Relaxed structures from a DFT study of interstitial H next to interstitial N in SiC (P63mc); 4H polytype, on the C site with 4 Si at 1.88 to 1.90 Å

They can include metastable forms, forms that only their symmetry keeps from distorting, and reference structures, such as a clean host or a free molecule. Many lattices were held, and may come from another functional. Learned potentials proposed many of the starting structures, and made any amorphous part.

A supercell with the defect (80 C, 1 H, 1 N and 80 Si atoms), relaxed in r2SCAN:
162
Lattice="-6.1558 10.6622 0 7.6948 -2.6655 -10.0772 -12.3116 -5.3311 0" pbc="T T T"
Si -6.152 -5.331 -10.071
Si -0.008 -5.327 -10.062
Si -6.153 -0.003 -10.066
Si -3.079 -0.011 -10.063
Si -7.693 2.669 -10.064
Si -4.621 2.662 -10.063
Si -1.539 2.66 -10.075
Si -3.081 5.332 -10.073
C -1.418 -2.595 -8.321
C -6.149 -5.329 -8.175
C -3.068 -5.307 -8.193
C -7.691 -2.659 -8.192
C -4.592 -2.67 -8.193
C 4.632 -2.665 -8.193
C 1.577 -2.647 -8.196
C -9.232 0.006 -8.193
C -6.148 -0.004 -8.175
C -3.074 -0.004 -8.176
C 0.033 0.025 -8.197
C 3.092 0.009 -8.192
C -10.766 2.663 -8.195
C -7.693 2.677 -8.174
C -4.618 2.666 -8.179
C -1.537 2.665 -8.188
C 1.545 2.678 -8.198
C -6.156 5.339 -8.174
C -3.076 5.334 -8.186
C 0 5.329 -8.194
Si -2.928 -3.467 -7.746
Si 0.044 -3.533 -7.583
Si -7.695 -0.887 -7.556
Si -1.501 -0.861 -7.583
Si 1.558 -0.875 -7.557
Si 4.621 -0.889 -7.555
Si -9.232 1.78 -7.556
Si -6.157 1.777 -7.55
Si -3.078 1.774 -7.554
Si 0.011 1.793 -7.562
Si 3.077 1.785 -7.56
Si -4.618 4.445 -7.553
Si -1.541 4.44 -7.559
Si 1.541 4.449 -7.561
Si -3.058 7.112 -7.56
Si 0.005 7.102 -7.559
Si -4.614 -6.228 -7.547
Si -6.16 -3.549 -7.546
Si -4.605 -0.909 -7.542
Si -7.705 4.466 -7.541
H -4.271 -4.251 -6.358
N -2.547 -3.248 -6.114
C -7.718 -6.238 -5.66
C -9.284 -3.552 -5.664
C -10.777 -0.882 -5.665
C -7.707 -0.89 -5.66
C 1.553 -0.877 -5.662
C -1.471 -0.807 -5.682
C -12.332 1.731 -5.664
C -9.24 1.772 -5.66
C -6.163 1.774 -5.657
C -3.092 1.763 -5.662
C -0.001 1.809 -5.668
C -4.631 4.441 -5.661
C -1.557 4.425 -5.665
C -6.05 7.13 -5.681
C -3.049 7.1 -5.666
C -6.303 -3.569 -5.642
C -4.621 -0.93 -5.642
C -10.857 4.32 -5.642
C -7.73 4.462 -5.642
C -3.659 -3.892 -5.526
Si -1.361 -2.563 -5.115
Si -6.202 -5.36 -5.023
Si -7.776 -2.664 -5.028
Si -9.239 0.001 -5.038
Si -6.161 -0.005 -5.037
Si -3.066 -0.021 -5.043
Si 0.036 0.05 -5.042
Si 3.074 0.006 -5.036
Si -10.811 2.593 -5.027
Si -7.701 2.666 -5.037
Si -4.622 2.663 -5.039
Si -1.554 2.656 -5.042
Si 1.519 2.681 -5.039
Si -3.084 5.326 -5.041
Si -0.019 5.305 -5.04
Si -6.164 5.354 -5.044
Si -4.555 8.007 -5.041
Si -1.532 7.981 -5.036
Si -4.843 -2.662 -4.916
Si -9.341 5.131 -4.915
C -12.321 -0.012 -3.151
C -6.155 -0.005 -3.152
C -3.076 -0.007 -3.156
C 0.004 0.004 -3.153
C -7.698 2.668 -3.153
C -4.619 2.664 -3.152
C -1.547 2.659 -3.152
C -6.158 5.336 -3.157
C -3.082 5.328 -3.152
C -7.721 7.98 -3.223
C -4.609 8 -3.152
C -9.235 -5.33 -3.146
C -10.783 -2.666 -3.149
C -7.717 -2.663 -3.137
C -4.671 -2.659 -3.071
C -9.235 -0.001 -3.149
C -10.783 2.643 -3.136
C -13.852 2.66 -3.146
C -12.324 5.322 -3.135
C -9.254 5.278 -3.07
Si -10.772 -4.443 -2.515
Si -7.703 -4.441 -2.506
Si -12.321 -1.785 -2.517
Si -9.246 -1.779 -2.516
Si -6.192 -1.765 -2.475
Si -3.092 -1.782 -2.535
Si -13.854 0.884 -2.518
Si -10.782 0.875 -2.517
Si -7.682 0.896 -2.54
Si -4.614 0.886 -2.525
Si -1.539 0.885 -2.521
Si -12.315 3.542 -2.506
Si -9.241 3.514 -2.475
Si -15.386 3.556 -2.511
Si -6.155 3.557 -2.526
Si -3.08 3.551 -2.519
Si -10.793 6.206 -2.486
Si -7.704 6.207 -2.536
Si -4.617 6.222 -2.523
Si -6.161 8.881 -2.54
C -7.654 0.911 -0.668
C -10.769 -4.443 -0.622
C -12.312 -1.78 -0.625
C -9.233 -1.772 -0.63
C -6.168 -1.768 -0.594
C -13.848 0.889 -0.624
C -10.767 0.884 -0.63
C -4.602 0.891 -0.631
C -1.533 0.889 -0.625
C -9.232 3.536 -0.595
C -15.384 3.558 -0.615
C -12.309 3.55 -0.612
C -6.145 3.564 -0.633
C -3.071 3.556 -0.624
C -13.85 6.223 -0.611
C -10.779 6.215 -0.603
C -7.697 6.221 -0.636
C -4.612 6.224 -0.63
C -9.231 8.881 -0.634
C -6.161 8.88 -0.641
Si -9.183 0.028 -0.075
Si -10.772 -2.666 -0.005
Si -15.388 0.002 -0.001
Si -12.311 -0.002 -0.005
Si -6.14 0.014 -0.002
Si -3.069 -0.002 -0.005
Si 0.002 -0.003 -0.006
Si -7.675 2.671 -0.003
Si -4.609 2.67 -0.004
Si -6.153 5.339 -0.009
Si -7.697 7.993 -0.005
Si -4.616 7.999 -0.005
